Relaxed point defects in In3MgSiAs4P (C222)

Each is one defect in a periodic cell, named by the atoms that it adds and removes. Nearby atoms may have rearranged, and its site needn't be the most stable one. Unless it was free, the lattice is the bulk crystal's, which may come from another functional.

One Mg vacancy (As32In24Mg7P8Si8), relaxed in r2SCAN:
79
Lattice="0 0 12.1295 -11.8238 0 -6.0647 14.7798 -14.3521 18.1942" pbc="T T T"
As -4.567 -4.684 1.465
As -7.429 -1.553 1.514
As -1.473 -1.6 1.514
Mg -2.935 -6.002 3.019
In 0.068 -3.107 3.025
In -5.89 -3.03 3.034
In -8.89 -0.007 3.04
As 1.525 -1.555 4.547
As -1.331 -4.677 4.591
As -4.362 -1.529 4.552
P -4.407 -7.164 4.76
Si -2.991 -8.416 6.056
Si -0.002 -5.967 6.068
In -2.95 -3.179 6.069
In 2.951 -3.184 6.066
P -1.488 -7.203 7.296
As -4.559 -4.695 7.537
As 1.318 -4.664 7.545
As -7.424 -1.558 7.582
As -1.55 -1.519 7.58
Mg -0.016 -8.343 9.073
Mg -3.067 -6.195 9.057
Mg 2.938 -5.986 9.109
In -5.919 -3.077 9.097
In -0.079 -3.074 9.102
As 1.427 -12.799 10.626
As 4.302 -9.706 10.618
As -1.42 -4.766 10.638
As -4.414 -1.558 10.612
As 1.48 -1.589 10.617
As -1.634 -9.65 10.667
As 4.582 -4.672 10.659
P 1.463 -7.184 10.837
In 2.96 -14.344 12.139
In 0.001 -11.156 12.134
Si 2.959 -8.407 12.062
Si 0.002 -5.984 12.124
Si 5.953 -5.976 12.097
In -2.959 -3.18 12.118
In 2.96 -3.182 12.135
In 5.94 -11.113 12.164
Si -2.957 -8.408 12.196
P 4.506 -7.277 13.322
P -1.455 -7.185 13.414
As 4.481 -12.766 13.64
As 1.639 -9.647 13.595
As 1.424 -4.775 13.612
As 7.332 -9.417 13.668
In 8.735 -11.156 15.137
In 5.919 -14.33 15.162
In 3.091 -11.162 15.186
Mg 0.016 -8.342 15.186
Mg 3.065 -6.201 15.205
As 7.345 -12.758 16.684
As 1.517 -12.722 16.66
As -1.626 -9.692 16.714
As 4.489 -9.418 16.658
As 4.557 -4.701 16.725
P 7.318 -7.28 17.003
P 1.483 -7.202 16.967
In 2.955 -14.347 18.185
In 8.862 -14.335 18.189
In -0.001 -11.174 18.187
In 5.882 -11.112 18.164
Si 2.987 -8.416 18.203
Si 5.871 -5.979 18.228
P 4.404 -7.163 19.501
As 4.481 -12.792 19.682
As 10.408 -12.81 19.706
As 1.617 -9.692 19.667
As 7.525 -9.71 19.706
In 11.902 -14.335 21.225
In 2.947 -11.335 21.212
In 8.873 -11.348 21.242
Mg 5.912 -8.332 21.226
As 7.328 -12.8 22.772
In 8.87 -14.343 24.264
As 10.305 -12.712 25.785
In 11.761 -14.303 27.287
